Relaxed structures from a DFT study of interstitial H near the interface of SiO2 on Si0.5Ge0.5(001) strained to Si

They can include metastable forms and reference structures, such as a clean host or a free molecule. Learned potentials proposed many of the starting structures, and made any amorphous part.

A periodic cell (Ge44H7O69Si89, charge -1), relaxed in r2SCAN:
209
Lattice="10.8886 0 0 0 10.8886 0 0.5626 0.159 30.5215" pbc="T T T"
O 2.858 8.154 0.129
O 8.37 2.662 0.247
Si 4.393 4.144 0.626
Si 1.686 7.08 0.586
Si 3.931 9.316 0.622
Si 1.312 1.236 0.704
Si 9.134 9.1 0.746
Si 7.275 1.535 0.759
Si 9.436 3.779 0.838
Si 7.496 7.346 0.76
Si 2.795 5.391 1.866
Ge 5.614 8.226 1.942
Ge 5.712 2.793 2.044
Si 8.304 5.49 1.997
Ge 0.134 8.225 1.963
Si 2.805 10.872 2
Si 8.273 10.817 2.117
Ge 0.097 2.629 2.172
Ge 4.2 6.759 3.308
Ge 4.212 1.381 3.36
Si 1.528 4.078 3.394
Ge 9.707 6.785 3.429
Si 1.486 9.547 3.431
Si 7.013 4.152 3.473
Si 6.874 9.549 3.486
Ge 9.615 1.26 3.561
Si 2.871 8.17 4.748
Si 2.882 2.76 4.789
Ge 5.551 5.428 4.835
Si 8.301 8.187 4.796
Si 8.315 2.759 4.859
Ge 0.168 5.392 4.854
Ge 0.143 10.804 4.932
Ge 5.528 10.894 4.875
Ge 1.547 1.379 6.229
Si 4.189 4.077 6.24
Ge 1.563 6.812 6.222
Ge 6.97 6.82 6.226
Si 4.152 9.506 6.224
Ge 6.959 1.391 6.257
Si 9.66 4.062 6.263
Si 9.609 9.478 6.276
Si 2.865 5.416 7.648
Si 8.297 5.405 7.626
Ge 5.574 8.208 7.64
Si 2.838 10.851 7.635
Ge 0.157 2.738 7.672
Ge 5.578 2.769 7.668
Ge 0.144 8.165 7.654
Si 8.29 10.859 7.65
Ge 4.179 1.35 9.033
Ge 9.644 6.759 9.044
Ge 9.634 1.342 9.073
Si 1.547 4.074 9.065
Si 6.98 4.095 9.068
Ge 4.199 6.803 9.064
Si 1.509 9.529 9.057
Si 6.95 9.542 9.062
Si 8.296 8.164 10.412
Si 2.884 2.739 10.466
Si 8.303 2.748 10.476
Ge 5.595 5.417 10.481
Ge 11.031 5.374 10.464
Si 2.856 8.21 10.458
Ge 11.029 10.847 10.494
Ge 5.558 10.884 10.462
Ge 1.542 6.777 11.845
Si 9.598 9.481 11.829
Ge 1.564 1.353 11.889
Ge 6.915 1.404 11.889
Si 9.663 4.049 11.892
Si 4.223 4.067 11.884
Ge 6.992 6.814 11.885
Si 4.173 9.567 11.872
Ge 10.966 8.114 13.212
Ge 5.577 8.243 13.235
Si 8.223 10.808 13.189
Ge 11.077 2.736 13.3
Si 2.902 5.412 13.261
Si 8.319 5.387 13.28
Ge 5.555 2.778 13.393
Si 2.899 10.896 13.351
Ge 9.609 1.241 14.533
Ge 4.266 6.823 14.649
Si 1.493 9.424 14.553
Si 1.621 4.076 14.688
Ge 9.617 6.764 14.72
Si 6.905 9.564 14.695
Si 7.009 4.134 14.764
Ge 4.142 1.453 14.889
Si 10.979 10.703 15.854
Si 8.359 2.641 16.004
Si 2.804 8.138 15.997
Si 8.269 8.219 16.046
Ge 11.096 5.395 16.055
Ge 5.784 5.671 16.146
Ge 5.617 10.927 16.22
Si 3.132 3.165 16.308
O 1.12 0.861 16.575
Si 10.101 3.599 17.222
Si 9.495 9.68 17.322
Si 1.785 6.537 17.399
Si 3.983 9.6 17.367
Si 7.38 1.111 17.501
Si 0.849 2.01 17.684
O 2.328 2.668 17.718
Si 4.402 4.711 17.731
Ge 6.944 7.188 17.743
O 2.911 5.506 17.916
O 8.477 10.843 17.864
H 3.056 10.532 18.069
O 5.225 3.313 18.248
H 9.713 3.986 18.593
O 1.092 7.172 18.732
O 10.004 8.913 18.682
H 4.951 5.487 18.911
Si 5.368 8.573 18.889
O 11.235 1.229 19.022
O 7.139 1.826 18.956
Si 6.427 3.24 19.323
O 7.543 4.435 19.334
Si 10.617 7.622 19.447
O 9.575 6.372 19.475
Si 7.98 5.99 19.594
O 5.989 9.862 19.736
O 4.748 7.61 20.073
Si 10.937 1.246 20.6
O 5.82 3.183 20.816
O 11.018 8.109 20.944
O 9.352 1.2 20.99
O 4.66 0.832 21.221
O 0.674 2.614 21.167
O 7.689 6.289 21.188
Si 5.657 10.451 21.21
O 0.697 10.769 21.216
O 3.255 3.009 21.48
Si 4.718 2.386 21.674
Si 4.573 7.737 21.671
O 1.593 5.003 21.89
Si 10.917 9.436 21.857
O 7.037 10.959 21.865
Si 1.783 3.379 22.041
O 3.049 7.322 22.034
Si 8.604 0.277 22.099
O 4.942 9.27 22.077
O 9.337 9.722 22.11
O 5.532 6.745 22.513
Si 7.015 6.124 22.648
Si 2.333 6.104 22.815
O 6.974 4.571 23.131
O 5.21 2.545 23.217
O 0.763 9.178 23.27
O 8.776 0.964 23.55
O 1.533 2.863 23.552
O 3.473 5.263 23.607
O 7.771 6.957 23.824
O 1.338 6.705 23.935
Si 6.197 3.503 24.072
H 1.989 3.283 24.288
Si 0.673 8.085 24.447
O 10.04 7.769 24.812
O 7.202 2.559 24.918
Si 8.098 1.213 24.983
Si 3.921 5.122 25.14
O 5.329 4.344 25.155
Si 8.593 7.218 25.189
O 7.194 10.806 25.409
O 2.742 4.22 25.807
O 4.053 6.573 25.828
O 1.404 8.655 25.756
O 9.312 1.45 26.027
O 8.726 5.814 26.011
O 7.929 8.352 26.151
O 5.422 8.847 26.204
Si 6.876 9.559 26.403
H 2.853 10.625 26.406
O 0.771 2.679 26.662
Si 4.546 7.669 26.913
Si 2.158 9.449 26.939
Si 10.163 2.237 27.143
Si 2.047 3.564 27.109
O 9.377 3.62 27.49
Si 8.986 5.199 27.487
O 3.251 8.399 27.561
O 3.147 2.625 27.826
O 5.312 4.17 27.913
O 6.921 10.175 27.91
O 5.426 6.853 28.015
O 1.084 9.947 28.049
O 1.639 4.769 28.095
O 5.405 1.464 28.246
O 10.206 6.043 28.177
O 7.622 5.371 28.334
O 10.355 1.187 28.371
Si 4.594 2.835 28.512
Si 6.037 5.465 28.594
Si 6.171 0.234 28.989
Si 0.592 5.537 29.052
Si 11.021 10.764 29.071
O 9.909 9.75 29.687
O 1.412 6.728 29.776
O 5.103 10.217 29.809
H 7.758 7.279 29.85
O 7.259 0.911 29.967
O 4.44 3.138 30.097
O 10.904 4.478 30.115
H 2.448 2.294 30.226
O 5.759 5.394 30.196
O 0.962 0.329 30.377

A periodic cell (Ge44H7O69Si89, charge -1), relaxed in r2SCAN:
209
Lattice="10.8886 0 0 0 10.8886 0 0.5626 0.159 30.5215" pbc="T T T"
O 2.869 8.164 0.13
O 8.383 2.674 0.25
Si 4.403 4.157 0.638
Si 1.697 7.092 0.592
Si 3.939 9.326 0.625
Si 1.32 1.246 0.705
Si 9.142 9.11 0.742
Si 7.286 1.551 0.768
Si 9.451 3.787 0.843
Si 7.505 7.356 0.752
Si 2.804 5.402 1.87
Ge 5.625 8.234 1.937
Si 8.317 5.503 1.988
Ge 0.142 8.239 1.961
Si 2.814 10.882 1.997
Ge 5.724 2.806 2.051
Si 8.284 10.826 2.115
Ge 0.111 2.638 2.175
Ge 4.213 6.769 3.305
Ge 4.221 1.389 3.354
Si 1.54 4.087 3.394
Ge 9.717 6.795 3.423
Si 1.496 9.558 3.426
Si 7.031 4.167 3.468
Si 6.884 9.555 3.48
Ge 9.629 1.267 3.558
Si 2.882 8.18 4.737
Si 2.894 2.765 4.784
Si 8.329 2.769 4.85
Ge 0.176 5.4 4.846
Ge 5.568 5.438 4.827
Si 8.311 8.193 4.79
Ge 0.155 10.812 4.928
Ge 5.535 10.899 4.866
Ge 1.558 1.386 6.226
Ge 6.969 1.398 6.237
Si 4.21 4.077 6.224
Ge 1.575 6.82 6.206
Ge 6.982 6.827 6.222
Si 4.16 9.511 6.216
Si 9.672 4.069 6.255
Si 9.619 9.484 6.264
Si 2.884 5.418 7.616
Si 8.309 5.409 7.618
Ge 0.155 8.171 7.637
Ge 5.581 8.214 7.631
Si 2.85 10.856 7.628
Si 8.295 10.868 7.627
Ge 0.165 2.745 7.664
Ge 5.594 2.769 7.654
Ge 4.199 1.349 9.021
Si 1.573 4.084 9.034
Ge 4.208 6.794 9.043
Ge 9.658 6.767 9.029
Si 1.515 9.533 9.042
Si 6.958 9.557 9.04
Ge 9.632 1.346 9.055
Si 6.996 4.09 9.057
Si 2.9 2.746 10.437
Ge 11.065 5.385 10.429
Si 2.861 8.197 10.429
Si 8.305 8.183 10.381
Si 8.313 2.746 10.476
Ge 5.608 5.412 10.461
Ge 11.02 10.847 10.469
Ge 5.572 10.882 10.461
Ge 1.567 1.358 11.833
Si 9.716 4.055 11.848
Ge 1.541 6.793 11.839
Ge 7.009 6.826 11.839
Si 4.188 9.524 11.839
Si 9.594 9.489 11.818
Ge 6.924 1.398 11.901
Si 4.236 4.063 11.866
Si 2.918 5.425 13.23
Si 8.38 5.419 13.186
Ge 10.954 8.127 13.213
Ge 5.586 8.207 13.228
Si 8.236 10.799 13.208
Ge 11.104 2.731 13.277
Si 2.867 10.852 13.255
Ge 5.558 2.785 13.393
Ge 9.627 1.261 14.528
Si 1.459 9.464 14.548
Si 1.632 4.11 14.658
Si 7.076 4.2 14.652
Ge 4.258 6.803 14.665
Ge 9.61 6.776 14.725
Si 6.901 9.526 14.697
Ge 4.091 1.352 14.781
Si 8.326 2.681 15.93
Si 2.803 8.177 15.945
Si 10.944 10.727 15.891
Ge 11.106 5.401 16.049
Ge 5.762 5.568 16.12
Si 8.226 8.186 16.099
Si 3.091 3.041 16.21
Ge 5.591 10.924 16.168
O 1.09 0.889 16.62
Si 5.204 3.502 17.042
Si 10.045 3.625 17.191
Si 7.241 1.268 17.414
Si 1.727 6.67 17.367
Si 3.984 9.594 17.353
Si 9.365 9.771 17.364
Si 0.806 2.068 17.695
O 2.272 2.797 17.675
Ge 6.886 7.075 17.776
O 8.347 10.963 17.814
O 2.97 5.793 17.962
H 3.062 10.526 18.066
H 9.637 4.059 18.54
H 2.843 4.98 18.463
O 0.978 7.394 18.62
O 5.173 3.84 18.698
O 9.838 9.059 18.78
O 7.025 1.933 18.918
Si 5.326 8.518 18.889
O 0.374 1.295 19.058
Si 6.468 3.329 19.523
O 9.575 6.47 19.517
Si 10.553 7.769 19.455
O 7.661 4.438 19.592
Si 8.009 6.026 19.7
O 5.92 9.829 19.73
O 4.75 7.525 20.079
Si 10.959 1.284 20.633
O 11.04 8.193 20.944
O 9.37 1.222 21.002
O 5.945 3.081 21.021
O 0.704 2.641 21.21
Si 5.663 10.409 21.221
O 4.669 0.792 21.336
O 7.729 6.389 21.284
O 0.736 10.822 21.258
O 3.308 2.994 21.546
Si 4.577 7.689 21.678
Si 4.753 2.341 21.804
O 7.073 10.9 21.817
O 1.634 4.996 21.899
Si 10.963 9.489 21.903
O 3.044 7.32 22.049
Si 8.614 0.304 22.111
Si 1.828 3.377 22.088
O 4.976 9.211 22.086
O 9.395 9.779 22.201
O 5.506 6.681 22.529
Si 7.013 6.137 22.713
Si 2.338 6.104 22.841
O 7.003 4.577 23.185
O 0.827 9.19 23.297
O 5.199 2.538 23.359
O 8.706 1.049 23.54
O 1.563 2.874 23.599
O 3.474 5.272 23.644
O 1.322 6.697 23.944
O 7.703 6.996 23.907
Si 6.213 3.531 24.149
H 2.037 3.277 24.334
Si 0.677 8.084 24.46
O 10.025 7.797 24.768
Si 8.097 1.246 25.01
O 7.212 2.603 25.019
O 5.359 4.421 25.203
Si 3.93 5.155 25.175
Si 8.597 7.249 25.224
O 7.211 10.825 25.425
O 2.77 4.223 25.834
O 1.383 8.613 25.8
O 4.028 6.612 25.851
O 9.345 1.455 26.021
O 8.758 5.842 26.03
O 7.972 8.387 26.205
O 5.453 8.857 26.212
H 2.818 10.626 26.347
Si 6.899 9.581 26.426
O 0.784 2.693 26.673
Si 4.557 7.699 26.929
Si 2.153 9.46 26.939
Si 10.175 2.25 27.148
Si 2.057 3.575 27.128
O 9.385 3.631 27.491
Si 8.994 5.21 27.501
O 3.275 8.451 27.576
O 3.146 2.631 27.854
O 5.302 4.187 27.929
O 6.933 10.2 27.928
O 5.43 6.869 28.025
O 1.647 4.791 28.098
O 1.097 9.977 28.053
O 10.206 6.053 28.205
O 5.412 1.482 28.254
O 7.621 5.375 28.333
O 10.358 1.205 28.38
Si 4.596 2.848 28.53
Si 6.038 5.479 28.603
Si 6.176 0.255 29.002
Si 0.602 5.548 29.066
Si 11.025 10.78 29.077
O 9.915 9.759 29.682
O 1.421 6.742 29.783
H 7.768 7.291 29.841
O 5.107 10.234 29.814
O 7.263 0.932 29.978
O 4.448 3.147 30.115
O 10.93 4.477 30.124
H 2.451 2.298 30.22
O 5.768 5.407 30.206
O 0.958 0.341 30.389

A periodic cell (Ge44H7O69Si89, net moment 1 μB), relaxed in r2SCAN:
209
Lattice="10.8886 0 0 0 10.8886 0 0.5626 0.159 30.5215" pbc="T T T"
O 2.861 8.16 0.137
O 8.362 2.671 0.26
Si 4.371 4.107 0.629
Si 1.698 7.081 0.596
Si 3.933 9.319 0.628
Si 1.3 1.215 0.682
Si 9.132 9.067 0.746
Si 7.278 1.533 0.766
Si 7.48 7.336 0.764
Si 9.422 3.777 0.88
Si 2.79 5.381 1.862
Ge 5.607 8.226 1.943
Ge 5.694 2.77 2.043
Si 8.279 5.489 2.009
Ge 0.128 8.211 1.966
Si 2.8 10.879 1.992
Si 8.278 10.806 2.1
Ge 0.097 2.609 2.169
Ge 4.184 6.761 3.295
Ge 4.195 1.38 3.36
Si 1.513 4.078 3.381
Ge 9.69 6.786 3.427
Si 1.469 9.555 3.415
Si 6.98 4.152 3.463
Si 6.866 9.557 3.471
Ge 9.603 1.254 3.55
Si 2.855 8.178 4.723
Si 2.869 2.771 4.776
Si 8.298 2.764 4.832
Ge 0.152 5.392 4.838
Ge 5.528 5.436 4.82
Si 8.29 8.2 4.78
Ge 0.127 10.807 4.919
Ge 5.516 10.897 4.86
Ge 1.523 1.394 6.202
Ge 6.939 1.406 6.23
Si 4.166 4.095 6.224
Si 9.635 4.072 6.234
Ge 1.543 6.826 6.193
Ge 6.947 6.837 6.193
Si 4.131 9.515 6.197
Si 9.588 9.494 6.26
Ge 5.562 2.789 7.636
Ge 11.022 2.756 7.639
Si 2.843 5.44 7.622
Si 8.271 5.426 7.582
Ge 5.555 8.224 7.605
Ge 11.014 8.181 7.622
Si 2.815 10.867 7.595
Si 8.267 10.883 7.623
Ge 4.149 1.375 8.981
Ge 9.608 1.372 9.04
Si 1.514 4.102 9.023
Si 6.955 4.13 9.027
Ge 4.179 6.832 9.031
Ge 9.611 6.783 8.996
Si 1.485 9.553 9.016
Si 6.918 9.567 9.021
Si 2.856 2.765 10.407
Si 8.281 2.797 10.428
Ge 5.574 5.449 10.445
Ge 10.993 5.405 10.411
Si 2.833 8.24 10.415
Si 8.273 8.197 10.359
Ge 5.519 10.911 10.408
Ge 11.004 10.873 10.446
Ge 1.535 1.391 11.829
Ge 6.872 1.452 11.801
Si 4.18 4.099 11.823
Ge 1.495 6.817 11.779
Ge 6.973 6.858 11.836
Si 9.568 9.516 11.774
Si 4.136 9.608 11.83
Si 9.639 4.095 11.854
Si 8.187 10.874 13.089
Ge 11.045 2.759 13.242
Si 2.837 5.437 13.182
Si 8.315 5.459 13.238
Ge 10.949 8.164 13.159
Ge 5.554 8.291 13.174
Ge 5.518 2.812 13.315
Si 2.838 10.93 13.305
Ge 9.569 1.272 14.458
Ge 4.175 6.88 14.526
Si 1.423 9.491 14.536
Si 1.558 4.117 14.636
Si 6.88 9.653 14.594
Si 6.984 4.161 14.651
Ge 9.633 6.829 14.692
Ge 4.136 1.449 14.811
Si 10.894 10.766 15.848
Si 8.352 2.707 15.899
Si 2.776 8.205 15.928
Si 8.28 8.361 15.927
Ge 5.719 5.696 15.959
Ge 11.089 5.434 16.065
Si 2.988 3.047 16.224
Ge 5.606 10.967 16.168
O 1.017 0.975 16.53
Si 10.014 3.671 17.226
Si 3.983 9.624 17.312
Si 7.311 1.274 17.414
Si 4.213 4.655 17.354
Si 1.796 6.628 17.362
Ge 6.861 7.241 17.387
Si 9.394 9.811 17.362
Si 0.748 2.055 17.711
O 2.242 2.708 17.703
O 8.387 0.121 17.904
O 3.043 5.695 17.884
H 3.059 10.546 18.037
H 9.486 4.091 18.538
O 6.892 2.207 18.696
O 5.023 4.09 18.653
O 1.058 7.253 18.673
O 9.919 8.979 18.682
Si 5.38 8.521 18.785
O 11.209 1.207 19.027
Si 6.333 3.548 19.429
Si 10.618 7.726 19.452
O 7.465 4.718 19.568
O 9.593 6.466 19.597
O 6.029 9.794 19.626
O 4.793 7.499 19.93
H 7.281 7.222 20.045
Si 8.144 6.057 20.221
Si 10.975 1.279 20.623
O 5.861 3.118 20.904
O 11.103 8.231 20.912
O 9.395 1.245 21.018
O 0.739 2.664 21.097
Si 5.745 10.357 21.127
O 4.718 0.718 21.175
O 0.762 10.844 21.292
O 3.307 2.874 21.559
Si 4.752 7.589 21.553
Si 4.772 2.248 21.723
O 7.115 10.918 21.735
O 8.292 5.849 21.828
O 1.745 4.978 21.858
Si 10.988 9.495 21.911
Si 1.841 3.355 22.045
O 3.24 7.237 22.004
O 5.141 9.11 21.98
Si 8.638 0.307 22.111
O 5.78 6.544 22.234
O 9.41 9.773 22.166
Si 2.467 6.071 22.804
Si 7.11 5.937 22.934
O 5.269 2.304 23.266
O 0.801 9.159 23.32
O 1.482 2.866 23.539
O 6.866 4.439 23.471
O 8.694 1.021 23.553
O 3.586 5.236 23.633
O 1.436 6.694 23.875
O 7.536 6.915 24.151
H 1.811 3.331 24.316
Si 6.091 3.273 24.269
Si 0.667 7.998 24.437
O 10.014 7.613 24.676
Si 8.112 1.117 25.05
O 7.104 2.376 25.144
Si 3.871 5.028 25.199
O 5.087 3.987 25.312
Si 8.626 7.142 25.325
O 7.329 10.628 25.42
O 2.541 4.318 25.802
O 1.301 8.501 25.824
O 4.179 6.456 25.871
O 9.362 1.391 26.038
O 8.81 5.714 26.078
O 5.55 8.728 26.231
H 2.794 10.499 26.281
O 8.105 8.284 26.362
Si 6.985 9.456 26.487
O 0.774 2.631 26.715
Si 4.621 7.594 26.937
Si 2.148 9.346 26.916
Si 2.031 3.549 27.132
Si 10.175 2.168 27.189
O 3.297 8.337 27.505
O 9.382 3.534 27.579
Si 9.034 5.122 27.565
O 3.224 2.638 27.717
O 5.402 4.152 27.954
O 6.952 10.156 27.951
O 5.468 6.827 28.094
O 1.147 9.888 28.074
O 1.684 4.684 28.214
O 10.262 5.984 28.206
O 5.424 1.447 28.25
O 10.371 1.101 28.396
O 7.684 5.354 28.414
Si 4.627 2.83 28.492
Si 6.096 5.442 28.66
Si 6.183 0.225 29.003
Si 0.632 5.51 29.11
Si 11.051 10.682 29.084
O 9.933 9.666 29.68
O 1.443 6.734 29.778
O 5.106 10.215 29.817
H 7.74 7.287 29.853
O 7.268 0.909 29.977
O 4.397 3.136 30.073
H 2.395 2.252 30.159
O 10.922 4.501 30.2
O 5.793 5.358 30.256
O 0.962 0.256 30.409

A periodic cell (Ge44H7O69Si89, charge +1), relaxed in r2SCAN:
209
Lattice="10.8886 0 0 0 10.8886 0 0.5626 0.159 30.5215" pbc="T T T"
O 2.862 8.155 0.14
O 8.367 2.667 0.262
Si 4.371 4.113 0.63
Si 1.696 7.078 0.591
Si 3.934 9.315 0.625
Si 1.302 1.211 0.681
Si 9.13 9.07 0.742
Si 7.28 1.532 0.764
Si 7.483 7.332 0.759
Si 9.432 3.773 0.868
Si 2.791 5.382 1.866
Ge 5.611 8.221 1.94
Ge 5.699 2.772 2.041
Si 8.288 5.486 2.002
Ge 0.128 8.213 1.961
Si 2.804 10.875 1.99
Si 8.279 10.805 2.103
Ge 0.105 2.61 2.167
Ge 4.192 6.758 3.294
Ge 4.202 1.377 3.354
Si 1.518 4.074 3.383
Ge 9.697 6.782 3.421
Si 1.475 9.55 3.41
Ge 9.611 1.251 3.546
Si 6.99 4.148 3.458
Si 6.87 9.55 3.47
Si 2.86 8.174 4.721
Si 2.876 2.764 4.776
Si 8.305 2.758 4.831
Ge 0.155 5.388 4.837
Ge 5.538 5.431 4.817
Si 8.295 8.193 4.779
Ge 0.135 10.801 4.917
Ge 5.519 10.892 4.857
Ge 1.531 1.385 6.201
Ge 6.947 1.397 6.225
Si 4.177 4.088 6.22
Si 9.642 4.066 6.234
Ge 1.55 6.818 6.189
Ge 6.958 6.826 6.194
Si 4.137 9.509 6.194
Si 9.595 9.487 6.255
Ge 0.141 2.747 7.637
Ge 5.572 2.781 7.634
Si 2.851 5.431 7.618
Si 8.281 5.415 7.59
Ge 5.561 8.216 7.602
Ge 11.024 8.172 7.619
Si 2.823 10.857 7.6
Si 8.274 10.874 7.621
Ge 4.157 1.369 8.98
Ge 9.616 1.363 9.036
Si 1.525 4.091 9.019
Si 6.963 4.114 9.031
Ge 4.186 6.824 9.026
Ge 9.625 6.777 8.998
Si 1.489 9.543 9.018
Si 6.926 9.558 9.016
Si 2.863 2.755 10.409
Si 8.291 2.779 10.435
Ge 5.578 5.439 10.442
Ge 11.01 5.393 10.415
Si 2.842 8.228 10.418
Si 8.281 8.189 10.357
Ge 5.529 10.901 10.408
Ge 11.008 10.864 10.448
Ge 1.541 1.379 11.827
Ge 6.88 1.428 11.813
Si 4.188 4.091 11.823
Si 9.653 4.08 11.849
Ge 1.513 6.806 11.789
Ge 6.984 6.843 11.826
Si 9.574 9.504 11.776
Si 4.141 9.602 11.827
Si 8.203 10.854 13.112
Ge 11.053 2.747 13.245
Si 2.849 5.415 13.201
Si 8.326 5.446 13.227
Ge 10.957 8.153 13.158
Ge 5.573 8.277 13.17
Ge 5.525 2.801 13.312
Si 2.844 10.922 13.306
Ge 9.576 1.272 14.469
Ge 4.168 6.906 14.529
Si 1.419 9.49 14.53
Si 1.556 4.104 14.647
Si 7.003 4.147 14.638
Si 6.862 9.64 14.613
Ge 9.648 6.799 14.681
Ge 4.134 1.451 14.805
Si 8.357 2.701 15.914
Si 2.759 8.207 15.938
Si 8.326 8.348 15.933
Si 10.903 10.768 15.854
Ge 5.723 5.661 15.967
Ge 11.094 5.423 16.078
Ge 5.599 0.09 16.168
Si 2.985 3.035 16.229
O 1.033 0.964 16.54
Si 10.024 3.659 17.24
Ge 6.705 7.383 17.263
Si 3.947 9.664 17.297
Si 7.307 1.267 17.419
Si 4.197 4.643 17.37
Si 1.792 6.628 17.375
Si 9.41 9.82 17.382
Si 0.759 2.042 17.725
O 2.252 2.699 17.715
O 8.374 0.105 17.905
O 3.045 5.699 17.891
H 3.037 10.591 18.031
H 9.511 4.069 18.56
O 6.873 2.184 18.701
O 5.016 4.077 18.656
O 1.065 7.262 18.682
O 9.93 8.988 18.695
Si 5.305 8.579 18.819
O 11.204 1.194 19.03
Si 6.328 3.533 19.428
O 7.474 4.697 19.513
O 9.584 6.468 19.543
Si 10.621 7.726 19.461
O 5.987 9.83 19.637
H 7.248 7.172 19.811
O 4.762 7.522 19.935
Si 8.133 6.049 20.155
Si 10.975 1.268 20.633
O 5.872 3.131 20.91
O 11.085 8.211 20.928
O 9.394 1.238 21.022
O 0.748 2.654 21.093
O 4.71 0.748 21.201
Si 5.725 10.383 21.156
O 0.759 10.826 21.288
O 3.313 2.916 21.547
Si 4.715 7.608 21.569
Si 4.769 2.282 21.739
O 7.112 10.914 21.741
O 8.248 5.932 21.762
O 1.716 4.982 21.873
Si 10.981 9.485 21.924
Si 1.839 3.359 22.049
O 3.206 7.245 22.002
O 5.106 9.13 21.985
Si 8.637 0.304 22.122
O 5.757 6.567 22.226
O 9.403 9.768 22.171
Si 2.446 6.073 22.818
Si 7.099 5.969 22.912
O 5.266 2.348 23.278
O 0.803 9.156 23.326
O 6.895 4.457 23.42
O 1.494 2.846 23.536
O 8.696 1.021 23.557
O 3.583 5.247 23.628
O 1.427 6.694 23.896
O 7.538 6.933 24.129
H 1.833 3.296 24.318
Si 6.118 3.316 24.26
Si 0.662 8.003 24.454
O 10.006 7.623 24.676
Si 8.109 1.132 25.054
O 7.127 2.412 25.129
Si 3.879 5.047 25.197
O 5.142 4.064 25.302
Si 8.614 7.157 25.32
O 7.302 10.656 25.418
O 2.572 4.286 25.789
O 1.291 8.51 25.839
O 4.141 6.483 25.871
O 9.358 1.387 26.045
O 8.79 5.73 26.076
O 5.536 8.741 26.226
O 8.091 8.305 26.344
H 2.781 10.514 26.279
Si 6.968 9.473 26.48
O 0.769 2.637 26.703
Si 4.606 7.61 26.938
Si 2.141 9.363 26.924
Si 2.029 3.548 27.124
Si 10.172 2.177 27.189
O 3.291 8.361 27.518
O 9.377 3.545 27.568
Si 9.019 5.131 27.561
O 3.204 2.633 27.74
O 6.945 10.163 27.948
O 5.373 4.158 27.956
O 5.456 6.832 28.086
O 1.142 9.905 28.082
O 1.672 4.706 28.178
O 10.242 5.992 28.214
O 5.416 1.453 28.258
O 10.371 1.121 28.405
O 7.665 5.35 28.408
Si 4.612 2.831 28.502
Si 6.078 5.447 28.654
Si 6.179 0.229 29.003
Si 0.625 5.512 29.096
Si 11.043 10.696 29.089
O 9.923 9.676 29.679
O 1.438 6.729 29.779
H 7.744 7.278 29.849
O 5.106 10.215 29.819
O 7.265 0.907 29.98
O 4.391 3.136 30.086
H 2.399 2.239 30.152
O 10.932 4.486 30.185
O 5.782 5.366 30.253
O 0.945 0.258 30.425
